Relaxed structures from a DFT study of the gas-phase oxidative addition Ru(dmbd)(CO)2 + CH4 → RuH(dmbd)(CH3)(CO)2; dmbd: 2,3-dimethylbutadiene

They can include metastable forms and fragments. Learned potentials proposed many of the starting structures.

An intermediate (9 C, 14 H, 2 O and 1 Ru atoms, singlet), relaxed in ωB97X-D3(BJ):
26
pbc="F F F"
Ru 0.481 0.441 0.912
C 1.997 0.492 -0.512
H 2.922 -0.067 -0.333
H 2.19 1.506 -0.882
C 0.899 -0.275 -1.096
C 1.088 -1.693 -1.572
H 1.937 -2.16 -1.051
H 0.201 -2.322 -1.411
H 1.316 -1.704 -2.651
C -0.343 0.414 -1.133
C -0.37 1.753 -0.594
H -1.364 2.199 -0.474
H 0.396 2.474 -0.896
C -1.621 -0.262 -1.567
H -1.647 -1.333 -1.323
H -1.732 -0.165 -2.66
H -2.492 0.223 -1.105
C 1.313 -0.987 1.852
O 1.852 -1.851 2.381
C 1.092 1.847 2.026
O 1.573 2.731 2.575
C -1.932 -0.268 1.889
H -1.209 0.578 2.033
H -2.856 0.185 1.509
H -2.09 -0.704 2.883
H -1.599 -1.054 1.2
